Relaxed point defects in ICsSb4O6 (P6/mmm)

Each is one defect in a periodic cell, named by the atoms that it adds and removes. Nearby atoms may have rearranged, and its site needn't be the most stable one. Unless it was free, the lattice is the bulk crystal's, which may come from another functional.

O in place of one Cs atom (Cs3I4O25Sb16, charge -2, atomic moments summing to 0.5 μB), loosely relaxed in r2SCAN:
48
Lattice="0 0 9.9908 11.5869 0 0 5.7934 10.0345 0" pbc="T T T"
Sb 2.869 1.652 1.952
Sb 5.748 3.332 2.029
Sb 11.568 3.364 2.036
Sb 5.776 6.676 2.034
Sb 11.538 6.703 2.036
Sb 8.677 8.387 1.955
Sb 8.676 1.658 2.056
Sb 14.477 8.373 2.057
O 13.062 2.583 3.039
O 7.274 7.454 3.03
O 4.325 2.471 3.076
O 7.211 2.511 3.076
O 10.096 2.561 3.08
O 5.755 5 3.1
O 11.539 5.035 3.11
O 13.011 7.518 3.075
O 15.894 7.471 3.088
O 10.128 7.578 3.093
O 14.406 10.033 3.123
O 2.892 0.003 3.252
O 3.018 0.003 4.655
Cs 2.869 4.848 4.969
Cs 8.661 5.185 4.969
Cs 11.597 10.033 5.024
O 8.603 0 6.855
O 7.196 2.51 6.91
O 10.074 2.567 6.888
O 13.045 2.586 6.943
O 5.746 5.002 6.897
O 11.545 5.031 6.895
O 7.245 7.449 6.948
O 12.983 7.527 6.919
O 15.859 7.463 6.884
O 4.307 2.513 6.973
O 10.095 7.512 6.976
O 8.716 10.032 7.097
Sb 8.667 1.656 7.929
Sb 11.537 3.352 7.948
Sb 5.734 6.681 7.948
Sb 14.459 8.38 7.931
Sb 2.846 1.7 8.042
Sb 5.772 3.351 7.985
Sb 11.561 6.679 7.99
Sb 8.637 8.33 8.045
I 11.503 0.01 9.931
I 8.655 4.903 9.969
I 14.447 5.131 9.972
I 11.578 10.025 9.959

O in place of one Sb atom (Cs4I4O25Sb15, charge +1, atomic moments summing to 1.6 μB), loosely relaxed in r2SCAN:
48
Lattice="0 0 9.9908 11.5869 0 0 5.7934 10.0345 0" pbc="T T T"
I 11.639 9.836 0.01
I 3.016 5.079 0.087
Sb 5.811 3.369 1.947
Sb 8.712 8.443 1.928
Sb 8.918 1.883 2.035
Sb 11.595 6.573 1.987
Sb 5.801 6.74 1.993
Sb 14.509 8.451 1.986
Sb 2.726 1.849 2.352
O 11.201 3.668 2.743
O 7.342 2.578 2.948
O 10.169 7.522 2.923
O 8.821 0.157 2.989
O 5.829 5.045 3.009
O 13.021 7.521 2.973
O 7.279 7.579 2.998
O 15.941 7.59 3.044
O 2.977 0.011 3.062
O 4.456 2.504 3.082
O 10.135 2.968 3.4
O 11.325 4.935 3.37
O 1.602 2.473 3.742
Cs 5.755 0.02 4.921
Cs 0.068 0.014 5.047
Cs 2.888 4.997 5.048
Cs 8.483 5.171 5.033
O 7.219 2.469 6.845
O 13.006 7.422 6.838
O 7.216 7.528 6.839
O 10.115 7.469 6.826
O 15.899 7.481 6.821
O 14.407 9.974 6.838
O 10.131 2.397 6.916
O 4.315 2.501 6.882
O 11.538 4.922 6.898
O 5.791 4.992 6.852
O 8.706 10.02 6.857
O 1.431 2.461 6.984
Sb 8.631 1.593 7.911
Sb 5.788 3.324 7.912
Sb 11.542 6.622 7.902
Sb 5.768 6.68 7.885
Sb 8.69 8.334 7.893
Sb 14.439 8.293 7.879
Sb 2.918 1.622 7.967
Sb 11.533 3.278 7.981
I 8.564 5.108 9.867
I 5.799 9.907 9.926

O in place of one Sb atom (Cs4I4O25Sb15, charge -1), loosely relaxed in r2SCAN:
48
Lattice="0 0 9.9908 11.5869 0 0 5.7934 10.0345 0" pbc="T T T"
Sb 11.568 6.448 1.949
Sb 5.744 6.691 1.931
Sb 14.45 8.461 1.923
Sb 8.963 1.92 1.977
Sb 5.798 3.309 1.974
Sb 8.705 8.369 1.962
Sb 2.731 1.757 2.555
O 11.312 3.593 2.569
O 8.802 0.166 2.921
O 7.415 2.654 2.93
O 10.103 7.323 2.921
O 12.959 7.516 2.896
O 5.739 5.02 2.99
O 7.22 7.503 2.967
O 15.876 7.57 2.955
O 4.588 2.368 3.158
O 8.862 9.875 3.173
O 10.193 2.924 3.287
O 11.546 4.844 3.261
O 1.901 2.252 4.131
Cs 5.671 0.039 4.982
Cs 8.533 5.147 4.96
Cs 11.671 0.195 5.121
Cs 14.364 4.842 5.122
O 8.641 0.022 6.805
O 7.21 2.526 6.848
O 5.761 5.019 6.803
O 7.213 7.547 6.812
O 10.097 7.519 6.826
O 12.983 7.521 6.806
O 15.894 7.538 6.778
O 2.874 0.028 6.954
O 4.295 2.514 6.97
O 10.127 2.507 6.985
O 11.554 4.99 6.963
O 12.988 2.513 7.133
Sb 14.449 8.366 7.842
Sb 8.621 1.649 7.926
Sb 5.785 3.389 7.926
Sb 5.743 6.707 7.851
Sb 11.552 6.72 7.912
Sb 8.654 8.338 7.919
Sb 2.897 1.657 8.086
Sb 11.511 3.374 8.108
I 8.614 5.066 9.823
I 14.485 5.099 9.811
I 5.762 9.957 9.802
I 11.604 9.985 9.854

O in place of one Sb atom (Cs4I4O25Sb15, charge -3), loosely relaxed in r2SCAN:
48
Lattice="0 0 9.9908 11.5869 0 0 5.7934 10.0345 0" pbc="T T T"
Sb 5.943 3.352 1.924
Sb 5.602 6.767 1.867
Sb 8.637 8.316 1.897
Sb 14.207 8.424 1.882
Sb 11.43 6.296 2.007
Sb 2.829 1.745 2.39
O 10.611 4.386 2.503
Sb 9.175 1.915 2.592
O 8.309 0.046 2.865
O 5.583 5.074 2.879
O 9.93 7.244 2.898
O 12.824 7.533 2.937
O 7.063 7.62 2.897
O 15.747 7.605 2.901
O 4.681 2.312 2.988
O 7.443 2.876 3.049
O 8.887 9.871 3.033
O 11.619 5.025 3.496
O 1.971 2.304 3.927
O 9.777 1.989 4.332
Cs 5.931 0.083 4.871
Cs 14.315 4.9 4.982
Cs 0.218 0.179 5.126
Cs 8.958 4.829 5.072
O 5.822 5.011 6.742
O 4.374 7.54 6.731
O 7.289 7.545 6.747
O 10.193 7.537 6.818
O 13.064 7.518 6.82
O 2.94 0.034 6.866
O 8.71 0.019 6.882
O 4.348 2.531 6.886
O 7.268 2.491 6.9
O 11.627 5 7.036
O 13.029 2.53 7.12
O 10.183 2.544 7.17
Sb 5.83 6.698 7.787
Sb 5.817 3.397 7.895
Sb 11.623 6.751 7.949
Sb 14.544 8.341 7.861
Sb 8.717 8.357 7.865
Sb 8.667 1.639 8.026
Sb 2.967 1.657 8.014
Sb 11.622 3.391 8.21
I 8.611 5.104 9.55
I 5.812 9.963 9.643
I 2.971 5.039 9.665
I 11.549 10.01 9.661

O in place of one Sb atom (Cs4I4O25Sb15, charge -2, atomic moments summing to 0.8 μB), loosely relaxed in r2SCAN:
48
Lattice="0 0 9.9908 11.5869 0 0 5.7934 10.0345 0" pbc="T T T"
Sb 11.581 6.627 1.843
Sb 5.789 6.7 1.922
Sb 8.679 8.431 1.887
Sb 14.466 8.414 1.899
Sb 5.913 3.313 1.958
Sb 2.742 1.841 2.248
Sb 9.116 1.826 2.638
O 10.242 4.618 2.571
O 10.197 7.569 2.845
O 13.049 7.399 2.884
O 4.535 2.421 3.004
O 5.741 5.043 2.971
O 7.263 7.527 2.956
O 15.943 7.586 2.955
O 8.76 9.993 3.02
O 14.22 9.958 3.015
O 7.343 2.683 3.099
O 11.361 5.055 3.2
O 1.73 2.511 3.642
O 9.781 2.045 4.343
Cs 5.823 0.112 4.885
Cs 2.882 4.88 4.921
Cs 0.204 0.137 5.027
Cs 8.631 4.805 5.17
O 5.806 4.997 6.819
O 4.381 7.525 6.792
O 7.278 7.506 6.797
O 10.18 7.502 6.786
O 13.067 7.49 6.79
O 8.757 10.027 6.847
O 4.348 2.5 6.895
O 7.239 2.465 6.946
O 11.627 4.964 6.938
O 14.474 10.03 6.875
O 1.449 2.48 7.062
O 10.165 2.511 7.158
Sb 5.792 3.364 7.945
Sb 5.82 6.687 7.867
Sb 11.62 6.691 7.883
Sb 8.731 8.325 7.866
Sb 14.513 8.328 7.868
Sb 2.95 1.616 7.992
Sb 8.665 1.606 8.037
Sb 11.63 3.369 8.134
I 8.617 5.085 9.534
I 5.828 9.937 9.737
I 2.961 5.058 9.784
I 11.584 9.884 9.897

I in place of one O atom (Cs4I5O23Sb16, charge +1), loosely relaxed in r2SCAN:
48
Lattice="0 0 9.9908 11.5869 0 0 5.7934 10.0345 0" pbc="T T T"
I 5.794 0.007 0.052
I 2.906 4.785 0.087
I 8.699 5.251 0.086
I 5.791 10.032 0.053
Sb 2.894 1.885 1.875
Sb 11.683 6.655 1.948
Sb 8.683 8.166 1.875
Sb 5.899 3.389 1.95
Sb 11.482 3.388 1.95
Sb 5.688 6.652 1.951
Sb 8.689 1.667 2.068
Sb 14.481 8.368 2.067
O 4.325 2.713 2.911
O 13.048 2.703 2.918
O 10.112 7.333 2.913
O 7.247 7.353 2.92
O 5.806 5.021 3.037
O 11.585 5.022 3.033
O 8.697 0 3.14
O 7.238 2.504 3.116
O 10.135 2.515 3.115
O 13.025 7.535 3.113
O 15.923 7.517 3.117
I 2.892 0.007 4.039
Cs 2.898 4.99 4.923
Cs 8.69 5.05 4.922
Cs 11.092 -0.001 5.134
Cs 12.099 10.031 5.134
O 1.451 2.5 6.845
O 4.345 2.501 6.844
O 5.8 5.016 6.801
O 11.594 5.02 6.801
O 7.248 7.534 6.849
O 10.142 7.538 6.84
O 2.892 0.001 6.913
O 7.263 2.48 6.907
O 10.125 2.487 6.91
O 13.06 7.553 6.91
O 15.923 7.551 6.911
O 8.7 0.001 7.08
Sb 2.898 1.691 7.928
Sb 5.784 3.36 7.885
Sb 11.604 3.366 7.888
Sb 5.812 6.669 7.891
Sb 11.577 6.676 7.885
Sb 8.697 8.345 7.929
Sb 8.694 1.728 8.046
Sb 14.492 8.309 8.048

I in place of one Cs atom (Cs3I5O24Sb16, charge +2), loosely relaxed in r2SCAN:
48
Lattice="0 0 9.9908 11.5869 0 0 5.7934 10.0345 0" pbc="T T T"
I 11.764 10.03 0.021
Sb 14.501 8.267 1.935
Sb 8.744 1.719 1.972
Sb 5.871 6.598 2.033
Sb 2.864 1.66 2.136
Sb 5.754 3.265 2.053
Sb 11.665 3.418 2.06
Sb 11.507 6.74 2.059
Sb 8.64 8.385 2.132
O 7.266 2.425 3.033
O 10.135 2.582 3.016
O 4.32 7.411 2.981
O 13.041 7.566 3.021
O 5.827 4.94 3.094
O 11.566 5.077 3.116
O 2.84 0.003 3.194
O 4.36 2.437 3.171
O 13.08 2.623 3.168
O 7.25 7.436 3.153
O 10.126 7.592 3.173
O 14.735 10.001 3.245
Cs 5.485 -0.001 4.998
Cs 2.899 4.95 4.985
Cs 8.689 5.072 4.982
I 15.776 9.862 4.973
O 14.694 10.007 6.68
O 2.89 0.012 6.826
O 4.359 2.467 6.814
O 1.505 2.603 6.81
O 5.816 4.973 6.842
O 11.592 5.069 6.831
O 7.253 7.478 6.813
O 10.122 7.568 6.809
O 7.265 2.463 6.901
O 10.139 2.586 6.904
O 13.034 7.569 6.932
O 4.324 7.444 6.951
Sb 2.882 1.677 7.866
Sb 8.74 1.733 7.949
Sb 5.765 3.309 7.9
Sb 11.662 3.406 7.889
Sb 5.865 6.629 7.911
Sb 11.519 6.719 7.904
Sb 8.655 8.38 7.861
Sb 14.498 8.284 8.002
I 11.478 0.011 9.925
I 8.688 4.447 9.974
I 14.454 5.535 9.959

I in place of one Cs atom (Cs3I5O24Sb16, charge -2), loosely relaxed in r2SCAN:
48
Lattice="0 0 9.9908 11.5869 0 0 5.7934 10.0345 0" pbc="T T T"
I 5.831 10.002 1.179
Sb 5.815 3.318 2.002
Sb 11.607 6.661 2.005
Sb 2.892 1.64 2.065
Sb 8.732 1.623 2.074
Sb 11.6 3.302 2.075
Sb 5.818 6.677 2.068
Sb 14.532 8.348 2.073
Sb 8.697 8.354 2.063
O 4.377 2.494 3.066
O 7.241 2.473 3.063
O 1.526 2.592 3.133
O 10.09 2.593 3.135
O 5.83 4.97 3.076
O 11.603 5.009 3.08
O 4.309 7.386 3.133
O 7.332 7.389 3.122
O 10.181 7.505 3.071
O 13.046 7.487 3.064
O 8.833 10.014 3.129
O 14.389 10.003 3.146
Cs 8.667 5.021 4.889
Cs 14.471 5.003 4.885
Cs 11.555 10.019 4.884
O 3.106 0.014 6.612
O 8.332 0.007 6.635
O 9.926 2.748 6.629
O 13.102 2.758 6.618
O 7.31 7.299 6.621
O 15.718 7.299 6.629
O 4.307 2.545 6.787
O 7.133 2.541 6.786
O 5.718 4.993 6.784
O 11.5 5.065 6.777
O 10.102 7.521 6.789
O 12.925 7.512 6.793
I 11.513 0.012 7.33
Sb 2.79 1.662 7.684
Sb 8.644 1.662 7.696
Sb 11.515 3.316 7.685
Sb 5.723 6.744 7.69
Sb 8.583 8.401 7.686
Sb 14.44 8.389 7.699
Sb 5.721 3.363 7.877
Sb 11.508 6.691 7.879
I 8.665 5.002 9.924
I 14.459 5.015 9.923
I 11.571 10.016 9.945

I in place of one Cs atom (Cs3I5O24Sb16, charge -1, atomic moments summing to 0.7 μB), loosely relaxed in r2SCAN:
48
Lattice="0 0 9.9908 11.5869 0 0 5.7934 10.0345 0" pbc="T T T"
I 5.811 10.017 1.311
Sb 2.918 1.664 2.04
Sb 5.807 3.336 2.004
Sb 11.593 6.659 2.003
Sb 8.714 8.339 2.04
Sb 8.689 1.657 2.057
Sb 11.593 3.339 2.058
Sb 5.802 6.66 2.05
Sb 14.483 8.341 2.05
O 4.376 2.504 3.071
O 7.231 2.503 3.08
O 1.515 2.585 3.09
O 10.092 2.581 3.099
O 5.807 4.981 3.088
O 11.596 5.018 3.093
O 4.298 7.416 3.091
O 7.307 7.419 3.084
O 10.168 7.498 3.076
O 13.024 7.492 3.069
O 8.821 10.019 3.079
O 14.369 10.015 3.096
Cs 8.661 5.015 4.885
Cs 14.457 5.006 4.886
Cs 11.551 10.026 4.888
O 2.984 0.002 6.646
O 8.487 -0.001 6.646
O 7.257 7.401 6.649
O 15.802 7.401 6.648
O 4.308 2.525 6.713
O 7.153 2.52 6.694
O 10.005 2.635 6.654
O 13.048 2.635 6.654
O 5.734 4.987 6.691
O 11.523 5.047 6.691
O 10.104 7.513 6.709
O 12.949 7.51 6.699
Sb 2.838 1.671 7.704
Sb 8.62 1.673 7.698
Sb 11.526 3.357 7.699
Sb 5.735 6.679 7.695
Sb 8.633 8.365 7.7
Sb 14.419 8.359 7.697
Sb 5.738 3.349 7.785
Sb 11.529 6.686 7.785
I 11.513 0.003 8.209
I 11.557 10.029 9.84
I 8.672 5.008 9.885
I 14.468 5.013 9.878

I in place of one Sb atom (Cs4I5O24Sb15, charge +2), loosely relaxed in r2SCAN:
48
Lattice="0 0 9.9908 11.5869 0 0 5.7934 10.0345 0" pbc="T T T"
I 5.795 0.029 0.258
I 11.566 0.359 0.258
I 8.948 4.821 0.253
I 14.205 4.828 0.258
Sb 2.977 1.597 1.932
Sb 8.548 1.581 1.916
I 11.559 3.331 1.939
Sb 11.57 6.785 1.938
Sb 5.769 3.406 2.083
Sb 8.634 8.326 2.106
Sb 14.527 8.308 2.093
Sb 5.788 6.677 2.212
O 10.202 2.544 2.922
O 12.926 2.547 2.927
O 11.56 4.905 2.935
O 2.868 0.013 3.094
O 4.293 2.511 3.067
O 7.235 2.487 3.059
O 10.145 7.495 3.089
O 13.018 7.468 3.073
O 14.464 10.033 3.073
O 7.243 7.516 3.249
O 15.924 7.525 3.247
O 5.787 5.001 3.252
Cs 5.781 0.004 4.973
Cs 2.943 5.037 5.025
Cs 8.625 5.033 5.025
Cs 5.783 9.972 5.026
O 1.454 2.513 6.782
O 4.35 2.511 6.826
O 7.231 2.507 6.819
O 10.128 2.511 6.783
O 11.583 5.037 6.772
O 10.128 7.541 6.826
O 13.039 7.54 6.825
O 8.676 10.028 6.821
O 14.496 10.026 6.812
O 5.795 5.022 6.88
O 4.349 7.515 6.885
O 7.232 7.521 6.892
Sb 11.584 3.359 7.817
Sb 2.883 1.678 7.854
Sb 8.696 1.673 7.85
Sb 5.794 3.324 7.892
Sb 5.79 6.682 7.937
Sb 11.584 6.687 7.852
Sb 8.702 8.378 7.895
Sb 14.469 8.377 7.889

I in place of one Sb atom (Cs4I5O24Sb15, charge +4), loosely relaxed in r2SCAN:
48
Lattice="0 0 9.9908 11.5869 0 0 5.7934 10.0345 0" pbc="T T T"
I 5.807 0.055 0.427
Sb 3.034 1.579 1.985
Sb 8.549 1.577 1.991
Sb 11.582 6.828 2.009
I 11.585 3.335 2.094
Sb 5.795 3.411 2.143
Sb 8.639 8.318 2.161
Sb 14.533 8.318 2.159
Sb 5.792 6.687 2.282
O 10.213 2.54 3.015
O 12.963 2.542 3.009
O 11.584 4.925 3.018
O 2.884 0.005 3.132
O 8.699 0.002 3.137
O 4.319 2.517 3.113
O 7.268 2.52 3.122
O 10.137 7.482 3.147
O 13.032 7.48 3.139
O 5.795 5.006 3.3
O 7.247 7.527 3.303
O 15.925 7.528 3.303
Cs 5.793 0.003 4.992
Cs 2.97 5.049 5.091
Cs 8.614 5.047 5.089
Cs 5.792 9.955 5.082
O 4.353 2.512 6.811
O 7.24 2.516 6.812
O 4.348 7.519 6.842
O 7.231 7.524 6.841
O 10.124 7.518 6.792
O 13.037 7.526 6.8
O 8.679 10.033 6.786
O 14.493 10.031 6.793
O 1.452 2.518 6.914
O 10.139 2.514 6.91
O 5.793 5.026 6.85
O 11.586 5.02 6.928
Sb 8.692 8.369 7.844
Sb 2.966 1.625 7.886
Sb 8.626 1.628 7.888
Sb 5.795 3.343 7.867
Sb 11.587 3.344 7.865
Sb 5.791 6.693 7.886
Sb 11.579 6.783 7.891
Sb 14.477 8.367 7.85
I 11.59 0.814 9.751
I 9.413 4.6 9.772
I 13.75 4.598 9.775

I in place of one Sb atom (Cs4I5O24Sb15, charge -2), loosely relaxed in r2SCAN:
48
Lattice="0 0 9.9908 11.5869 0 0 5.7934 10.0345 0" pbc="T T T"
I 11.252 3.133 1.357
Sb 5.801 6.685 1.944
Sb 8.625 1.62 1.992
Sb 8.764 8.418 1.989
Sb 5.776 3.316 2.076
Sb 14.436 8.335 2.054
Sb 2.743 1.793 2.348
Sb 11.593 6.484 2.334
O 10.164 2.479 2.936
O 7.257 7.538 2.947
O 5.834 5.037 3.036
O 4.374 7.535 3.016
O 7.282 2.532 3.109
O 10.122 7.61 3.125
O 8.738 9.987 3.139
O 14.504 10.028 3.097
O 4.45 2.485 3.22
O 13.066 7.589 3.206
O 1.608 2.371 3.7
O 11.515 5.219 3.691
Cs 11.67 0.182 4.948
Cs 14.193 4.871 4.993
Cs 8.878 4.997 4.954
Cs 11.476 9.962 4.965
O 5.758 4.976 6.742
O 15.87 7.511 6.75
O 7.217 7.524 6.781
O 2.864 0.006 6.878
O 8.719 0.038 6.855
O 4.361 2.436 6.91
O 7.285 2.515 6.869
O 10.117 7.518 6.885
O 12.969 7.588 6.893
O 1.467 2.532 7.018
O 10.187 2.54 6.996
O 11.604 5.036 7.004
Sb 5.74 6.66 7.798
Sb 5.81 3.372 7.886
Sb 8.62 8.338 7.906
Sb 14.501 8.371 7.879
Sb 2.935 1.628 8.005
Sb 8.69 1.669 7.966
Sb 11.561 6.756 7.998
Sb 11.621 3.38 8.056
I 8.503 5.156 9.638
I 5.79 9.755 9.658
I 5.809 0.018 9.826
I 2.937 5.04 9.786

I in place of one Sb atom (Cs4I5O24Sb15, charge -4), loosely relaxed in r2SCAN:
48
Lattice="0 0 9.9908 11.5869 0 0 5.7934 10.0345 0" pbc="T T T"
I 11.692 2.771 1.1
Sb 5.672 6.728 1.854
Sb 8.776 8.226 1.947
Sb 14.282 8.484 1.908
Sb 5.768 3.337 2.059
Sb 11.62 6.161 2.154
Sb 2.805 1.515 2.539
Sb 8.86 1.822 2.49
O 9.935 7.014 2.909
O 7.116 7.6 2.878
O 12.857 7.612 2.876
O 15.803 7.585 2.859
O 5.628 5.099 2.975
O 4.462 2.483 3.206
O 7.172 2.693 3.224
O 9.142 9.682 3.186
O 14.235 9.973 3.154
O 11.838 5.081 3.631
O 9.794 2.254 4.025
O 1.892 1.939 4.091
Cs 2.731 4.706 4.932
Cs 9.003 4.872 4.936
Cs 5.869 0.16 4.957
Cs 11.499 0.195 5.099
O 5.756 4.956 6.718
O 11.604 5.273 6.672
O 7.247 7.507 6.724
O 15.912 7.536 6.727
O 10.129 7.78 6.653
O 13.035 7.8 6.671
O 2.701 0.119 6.937
O 8.841 0.143 6.937
O 4.296 2.481 6.996
O 7.248 2.495 6.999
O 10.154 2.706 7.144
O 12.982 2.693 7.144
Sb 11.584 6.942 7.705
Sb 5.778 6.655 7.781
Sb 8.634 8.396 7.827
Sb 14.529 8.42 7.842
Sb 5.766 3.403 7.956
Sb 2.813 1.726 8.098
Sb 8.731 1.751 8.101
Sb 11.577 3.767 8.051
I 5.788 9.576 9.496
I 8.541 5.13 9.646
I 14.565 5.208 9.62
I 5.774 0.082 9.72

I in place of one Sb atom (Cs4I5O24Sb15, charge +1, atomic moments summing to 0.7 μB), loosely relaxed in r2SCAN:
48
Lattice="0 0 9.9908 11.5869 0 0 5.7934 10.0345 0" pbc="T T T"
I 5.784 0.072 0.111
I 8.85 4.887 0.134
I 14.289 4.881 0.166
Sb 2.901 1.645 1.925
Sb 8.658 1.647 1.909
I 11.58 3.405 1.856
Sb 5.78 3.383 2.005
Sb 5.781 6.68 2.115
Sb 8.667 8.354 2.109
Sb 14.488 8.355 2.1
Sb 11.574 6.733 2.161
O 10.151 2.712 2.915
O 13.005 2.721 2.931
O 4.311 2.49 3.004
O 7.257 2.496 2.997
O 2.787 0.052 3.082
O 8.773 0.056 3.069
O 5.778 4.994 3.153
O 11.587 5.013 3.216
O 7.226 7.516 3.171
O 15.926 7.522 3.172
O 10.119 7.574 3.211
O 13.033 7.579 3.201
Cs 5.785 0.005 4.991
Cs 8.673 5.026 4.996
Cs 14.473 5.029 4.996
Cs 5.779 9.919 5.039
O 1.445 2.485 6.808
O 4.337 2.486 6.825
O 7.23 2.483 6.822
O 10.125 2.486 6.806
O 5.786 5.002 6.843
O 8.681 9.997 6.841
O 14.479 9.997 6.84
O 11.582 5.001 6.873
O 4.338 7.494 6.904
O 7.232 7.498 6.905
O 10.13 7.501 6.888
O 13.03 7.501 6.892
Sb 2.884 1.649 7.873
Sb 8.685 1.65 7.872
Sb 5.786 3.319 7.878
Sb 11.578 3.3 7.869
Sb 5.786 6.646 7.941
Sb 11.578 6.664 7.939
Sb 8.689 8.352 7.935
Sb 14.472 8.353 7.936
I 5.778 9.96 9.959

I in place of one Sb atom (Cs4I5O24Sb15, charge +3, atomic moments summing to 0.7 μB), loosely relaxed in r2SCAN:
48
Lattice="0 0 9.9908 11.5869 0 0 5.7934 10.0345 0" pbc="T T T"
I 11.585 0.571 0.003
I 9.185 4.719 0.022
I 13.986 4.72 0.021
I 5.802 0.066 0.308
Sb 3.011 1.594 1.964
Sb 8.572 1.593 1.964
I 11.584 3.333 2.007
Sb 11.583 6.803 1.973
Sb 5.794 3.41 2.117
Sb 8.641 8.325 2.136
Sb 14.534 8.321 2.131
Sb 5.795 6.686 2.25
O 10.216 2.543 2.975
O 12.956 2.544 2.972
O 11.582 4.92 2.974
O 2.883 0.01 3.113
O 8.702 0.006 3.11
O 4.317 2.519 3.093
O 7.269 2.52 3.098
O 10.143 7.486 3.115
O 13.03 7.481 3.107
O 5.795 5.008 3.279
O 7.247 7.527 3.28
O 15.928 7.527 3.278
Cs 5.792 0.006 4.988
Cs 8.609 5.047 5.068
Cs 2.975 5.051 5.065
Cs 5.788 9.949 5.062
O 1.464 2.504 6.84
O 4.355 2.512 6.835
O 7.234 2.516 6.836
O 10.126 2.503 6.84
O 11.589 5.032 6.846
O 10.125 7.523 6.821
O 13.04 7.529 6.826
O 8.684 10.024 6.815
O 14.487 10.026 6.818
O 5.791 5.026 6.876
O 4.35 7.519 6.872
O 7.231 7.521 6.873
Sb 11.588 3.343 7.819
Sb 2.928 1.646 7.881
Sb 8.66 1.649 7.883
Sb 5.793 3.338 7.899
Sb 5.79 6.689 7.923
Sb 11.583 6.73 7.884
Sb 8.697 8.368 7.882
Sb 14.473 8.37 7.884

I in place of one Sb atom (Cs4I5O24Sb15, charge -1, atomic moments summing to 0.7 μB), loosely relaxed in r2SCAN:
48
Lattice="0 0 9.9908 11.5869 0 0 5.7934 10.0345 0" pbc="T T T"
I 11.618 3.29 1.637
Sb 8.782 1.72 1.908
Sb 5.824 3.341 2.009
Sb 5.788 6.69 1.995
Sb 2.884 1.704 2.083
Sb 8.743 8.4 2.081
Sb 14.455 8.394 2.067
Sb 11.6 6.632 2.482
O 10.288 2.57 2.944
O 8.86 0.094 3.01
O 7.354 2.548 2.996
O 7.23 7.541 3.032
O 2.818 0.031 3.132
O 4.422 2.467 3.097
O 5.816 5.016 3.05
O 4.356 7.537 3.056
O 1.485 2.524 3.189
O 10.098 7.713 3.292
O 13.07 7.78 3.287
O 11.593 5.352 3.835
Cs 0.036 0.051 4.909
Cs 8.867 5.013 4.984
Cs 14.275 4.952 5.009
Cs 11.548 9.996 5.025
O 7.201 2.45 6.819
O 10.108 2.483 6.836
O 5.729 4.952 6.775
O 7.199 7.468 6.84
O 15.864 7.464 6.804
O 14.453 9.992 6.825
O 4.3 2.425 6.854
O 13 2.473 6.901
O 10.099 7.481 6.92
O 12.966 7.501 6.921
O 8.63 9.98 6.858
O 11.561 4.986 6.979
Sb 2.864 1.604 7.934
Sb 8.651 1.629 7.88
Sb 5.756 3.308 7.867
Sb 5.727 6.613 7.852
Sb 8.614 8.311 7.932
Sb 14.468 8.329 7.905
Sb 11.535 3.28 7.954
Sb 11.539 6.675 8.01
I 5.765 9.835 9.741
I 8.579 5.018 9.81
I 5.833 0.038 9.902
I 14.395 4.921 9.93

I in place of one Sb atom (Cs4I5O24Sb15, charge -3, atomic moments summing to 0.8 μB), loosely relaxed in r2SCAN:
48
Lattice="0 0 9.9908 11.5869 0 0 5.7934 10.0345 0" pbc="T T T"
I 11.737 3.234 1.445
Sb 5.652 6.765 1.881
Sb 5.769 3.334 1.982
Sb 11.604 6.36 2.033
Sb 8.759 8.199 1.991
Sb 14.264 8.472 1.991
Sb 2.841 1.472 2.492
Sb 8.856 1.787 2.458
O 5.567 5.084 2.906
O 7.124 7.563 2.932
O 15.811 7.626 2.924
O 9.957 6.998 2.968
O 12.875 7.553 3.017
O 4.502 2.428 3.141
O 7.218 2.762 3.134
O 9.169 9.665 3.2
O 14.132 9.988 3.187
O 11.847 4.953 3.31
O 1.917 1.963 4.02
O 9.803 2.247 3.981
Cs 2.772 4.686 4.919
Cs 5.836 0.123 5.028
Cs 8.923 4.85 4.97
Cs 11.522 0.206 5.137
O 5.766 5.049 6.757
O 11.588 5.119 6.799
O 7.246 7.585 6.76
O 10.142 7.642 6.786
O 15.913 7.609 6.756
O 13.013 7.656 6.788
O 2.86 0.089 6.911
O 8.693 0.107 6.888
O 4.315 2.548 6.934
O 7.224 2.553 6.925
O 10.127 2.601 6.998
O 13.01 2.589 7.003
Sb 5.777 6.745 7.797
Sb 11.584 6.804 7.846
Sb 5.772 3.454 7.926
Sb 8.661 8.398 7.873
Sb 14.493 8.422 7.868
Sb 2.878 1.721 8.019
Sb 8.667 1.736 8.007
Sb 11.572 3.516 7.989
I 14.573 5.206 9.548
I 8.563 5.114 9.608
I 5.781 9.922 9.617
I 5.764 0.032 9.707

Cs in place of one O atom (Cs5I4O23Sb16, charge +1), loosely relaxed in r2SCAN:
48
Lattice="0 0 9.9908 11.5869 0 0 5.7934 10.0345 0" pbc="T T T"
I 0.049 0.005 0.017
I 5.749 -0.001 0.025
Sb 2.895 1.627 1.701
Sb 8.69 8.423 1.722
Sb 14.486 8.339 1.947
Sb 8.686 1.696 1.951
Sb 5.765 3.34 2.027
Sb 11.615 3.34 2.019
Sb 5.826 6.699 2.032
Sb 11.547 6.704 2.022
O 8.69 -0.001 2.989
O 1.465 2.312 2.962
O 4.324 2.313 2.963
O 7.241 2.493 3.048
O 10.137 2.495 3.038
O 13.035 7.541 3.034
O 15.928 7.54 3.047
O 7.256 7.733 2.976
O 10.122 7.736 2.978
O 5.795 5.018 3.115
O 11.579 5.021 3.102
Cs 2.89 0.064 4.781
Cs 8.691 4.977 4.943
Cs 14.484 5.071 4.938
Cs 12.243 10.013 4.999
Cs 16.704 10.023 5.001
O 5.793 5.019 6.8
O 11.592 5.009 6.792
O 1.451 2.429 6.896
O 4.332 2.45 6.903
O 7.251 2.49 6.878
O 10.117 2.489 6.878
O 13.059 7.532 6.886
O 15.924 7.548 6.886
O 7.256 7.584 6.91
O 10.14 7.581 6.902
O 14.475 10.031 6.988
O 8.71 10.029 7.454
Sb 5.794 3.363 7.894
Sb 11.583 3.355 7.887
Sb 5.794 6.671 7.9
Sb 11.594 6.66 7.894
Sb 8.683 1.705 8
Sb 14.487 8.327 8.007
Sb 2.893 1.83 8.138
Sb 8.702 8.194 8.141
I 8.69 4.892 9.969
I 14.481 5.14 9.971
